Relaxed surfaces of CrGa4 (Im-3m)

Miller indices refer to the conventional cell with roughly a = 5.6 Å. A slab's termination, or an adsorbate's site, needn't be the most stable one. Unless it was free, the lattice is the bulk crystal's, which may come from another functional.

A (211) slab (12 Cr and 48 Ga atoms), relaxed in r2SCAN with the first 20 atoms held:
60
Lattice="7.9204 0 0 0 9.7004 0 0 0 26.8553" pbc="T T F"
Cr 3.96 0 11.713
Ga 0 2.425 11.713
Ga 3.96 2.425 11.713
Cr 3.96 4.85 11.713
Ga 0 7.275 11.713
Ga 3.96 7.275 11.713
Ga 1.98 4.042 12.856
Ga 5.94 4.042 12.856
Ga 1.98 8.892 12.856
Ga 5.94 8.892 12.856
Ga 0 0.808 13.999
Ga 3.96 0.808 13.999
Cr 0 3.233 13.999
Ga 0 5.659 13.999
Ga 3.96 5.659 13.999
Cr 0 8.084 13.999
Ga 1.98 2.425 15.142
Ga 5.94 2.425 15.142
Ga 1.98 7.275 15.142
Ga 5.94 7.275 15.142
Ga 4.107 1.007 7.012
Ga 3.813 5.857 7.012
Cr 4.284 3.478 7.187
Cr 3.636 8.328 7.187
Ga 1.667 0.145 7.808
Ga 6.253 4.996 7.808
Ga 2.145 2.697 8.145
Ga 5.775 7.547 8.145
Ga 6.152 2.313 8.164
Ga 1.768 7.163 8.164
Cr 0.167 1.57 9.374
Ga 0.166 3.987 9.407
Cr 7.753 6.42 9.374
Ga 7.755 8.837 9.407
Ga 4.028 4.078 9.451
Ga 3.893 8.928 9.451
Ga 5.977 0.826 10.527
Ga 1.944 5.676 10.527
Ga 2.015 0.833 10.644
Ga 5.905 5.683 10.644
Cr 3.96 1.63 16.292
Ga 7.919 4.05 16.283
Ga 3.961 4.059 16.257
Cr 3.961 6.48 16.292
Ga 0 8.9 16.283
Ga 3.96 8.909 16.257
Ga 2.002 0.848 17.483
Ga 5.917 0.849 17.484
Ga 2.003 5.697 17.483
Ga 5.918 5.7 17.485
Ga 7.919 2.386 18.504
Cr 0.001 4.807 18.529
Ga 0.003 7.236 18.504
Cr -0.001 9.658 18.529
Ga 3.961 2.549 18.576
Ga 3.955 7.399 18.577
Ga 1.964 3.824 19.481
Ga 5.956 3.828 19.48
Ga 1.962 8.68 19.485
Ga 5.955 8.673 19.475
